Relaxed structures: P63/mmc ZrNi3(10-10) on Fm-3m Cu(111)

1 cell of ZrNi3(10-10) on 4 of Cu(111), with [0001] along [1-21]; the film is strained by +2.5% and −3.8% in the plane and +0.5% along its normal. The learned potential PET-MAD placed the film on the substrate, for up to three pairs of terminations. DFT then relaxed up to 6 Å on each side of the interface, with the rest of the substrate held and the rest of the film rigid, and the same atoms of each slab alone.

The interface (24 Cu, 18 Ni and 6 Zr atoms), relaxed in r2SCAN+rVV10:
48
Lattice="0 4.3716 0 -5.0479 0 0 0 0 38.4" pbc="T T F"
Cu -3.785 0.724 7.141
Cu -1.261 0.724 7.141
Cu -5.047 2.909 7.141
Cu -2.523 2.909 7.141
Cu -2.524 1.452 9.169
Cu 0 1.452 9.169
Cu -3.786 3.638 9.169
Cu -1.262 3.638 9.169
Cu -5.043 0.002 11.201
Cu -2.519 0.002 11.201
Cu -3.781 2.188 11.201
Cu -1.257 2.188 11.201
Cu -5.044 2.927 13.246
Cu -2.52 2.93 13.242
Cu -3.787 0.746 13.261
Cu -1.253 0.746 13.26
Cu -5.045 1.491 15.338
Cu -2.521 1.48 15.306
Cu -3.782 3.652 15.287
Cu -1.26 3.652 15.287
Cu -5.046 0.003 17.293
Cu -2.522 0.004 17.293
Cu -3.765 2.234 17.421
Cu -1.279 2.234 17.421
Ni -3.76 0.623 19.242
Ni -1.286 0.622 19.243
Ni -2.523 2.804 19.671
Zr -5.047 2.815 19.956
Zr -2.523 0.634 21.456
Ni -5.047 0.635 21.583
Ni -3.854 2.825 22.298
Ni -1.193 2.825 22.298
Ni -3.851 0.642 23.709
Ni -1.196 0.642 23.709
Ni 0 2.826 24.434
Zr -2.523 2.827 24.543
Zr -5.047 0.641 26.041
Ni -2.524 0.641 26.148
Ni -3.724 2.827 26.857
Ni -1.324 2.826 26.857
Ni -3.716 0.64 28.28
Ni -1.332 0.639 28.279
Ni -2.524 2.825 28.973
Zr -5.047 2.826 29.127
Zr -2.522 0.637 30.606
Ni -5.046 0.64 30.678
Ni -3.838 2.823 31.323
Ni -1.208 2.821 31.324

The strained slab of P63/mmc ZrNi3(10-10) alone (18 Ni and 6 Zr atoms), relaxed in r2SCAN+rVV10:
24
Lattice="0 4.3716 0 -5.0479 0 0 0 0 25.6" pbc="T T F"
Ni -3.749 0.664 6.707
Ni -1.304 0.664 6.707
Ni -2.527 2.85 7.264
Zr -0.003 2.85 7.513
Zr -2.527 0.664 8.909
Ni -0.003 0.664 9.097
Ni -3.854 2.85 9.814
Ni -1.199 2.85 9.814
Ni -3.852 0.664 11.213
Ni -1.202 0.664 11.213
Ni -0.003 2.85 11.943
Zr -2.526 2.851 12.051
Zr -0.002 0.664 13.55
Ni -2.527 0.665 13.656
Ni -1.327 2.85 14.365
Ni -3.728 2.851 14.366
Ni -3.719 0.663 15.788
Ni -1.335 0.663 15.787
Ni -2.527 2.849 16.482
Zr -0.002 2.85 16.636
Zr -2.525 0.66 18.114
Ni -0.001 0.664 18.187
Ni -3.841 2.847 18.832
Ni -1.21 2.845 18.832

The interface (24 Cu, 18 Ni and 6 Zr atoms), relaxed in r2SCAN+rVV10:
48
Lattice="0 4.3716 0 -5.0479 0 0 0 0 38.4" pbc="T T F"
Cu -3.785 0.724 7.083
Cu -1.261 0.724 7.083
Cu -5.047 2.909 7.083
Cu -2.523 2.909 7.083
Cu -2.524 1.452 9.111
Cu 0 1.452 9.111
Cu -3.786 3.638 9.111
Cu -1.262 3.638 9.111
Cu -5.043 0.002 11.143
Cu -2.519 0.002 11.143
Cu -3.781 2.188 11.143
Cu -1.257 2.188 11.143
Cu -3.783 0.759 13.208
Cu -1.259 0.752 13.214
Cu -2.512 2.921 13.167
Cu -0.007 2.92 13.167
Cu -3.787 3.617 15.136
Cu -1.264 3.626 15.195
Cu -5.042 1.49 15.319
Cu -2.531 1.489 15.316
Cu -5.004 4.241 17.13
Cu -2.576 4.243 17.131
Cu -1.268 2.074 17.519
Cu -3.792 2.066 17.712
Ni -3.79 4.283 19.287
Zr -1.266 4.285 19.397
Ni -4.961 2.1 19.977
Ni -2.619 2.1 19.976
Ni -4.968 4.29 21.485
Ni -2.613 4.29 21.485
Ni -3.791 2.105 22.154
Zr -1.266 2.104 22.245
Zr -3.79 4.291 23.793
Ni -1.266 4.291 23.882
Ni -2.465 2.103 24.601
Ni -0.068 2.108 24.601
Ni -2.464 4.288 26.021
Ni -0.069 4.295 26.02
Ni -1.266 2.106 26.732
Zr -3.79 2.105 26.819
Ni -3.791 4.292 28.415
Zr -1.266 4.292 28.383
Ni -5.015 2.107 29.118
Ni -2.565 2.106 29.117
Ni -4.963 4.291 30.604
Ni -2.614 4.292 30.603
Ni -3.789 2.107 31.136
Zr -1.266 2.106 31.348

The strained slab of P63/mmc ZrNi3(10-10) alone (18 Ni and 6 Zr atoms), relaxed in r2SCAN+rVV10:
24
Lattice="0 4.3716 0 -5.0479 0 0 0 0 25.6" pbc="T T F"
Zr -1.268 4.293 6.737
Ni -3.792 4.293 6.958
Ni -4.969 2.107 7.496
Ni -2.615 2.107 7.496
Ni -5.013 4.294 8.973
Ni -2.571 4.293 8.973
Ni -3.792 2.108 9.673
Zr -1.268 2.108 9.727
Zr -3.792 4.294 11.274
Ni -1.268 4.294 11.38
Ni -2.466 2.106 12.091
Ni -0.069 2.111 12.092
Ni -2.465 4.291 13.511
Ni -0.07 4.298 13.51
Ni -1.267 2.109 14.222
Zr -3.791 2.108 14.309
Ni -3.791 4.295 15.905
Zr -1.267 4.295 15.873
Ni -5.016 2.11 16.609
Ni -2.566 2.109 16.608
Ni -4.965 4.293 18.094
Ni -2.615 4.295 18.094
Ni -3.79 2.11 18.626
Zr -1.267 2.108 18.838
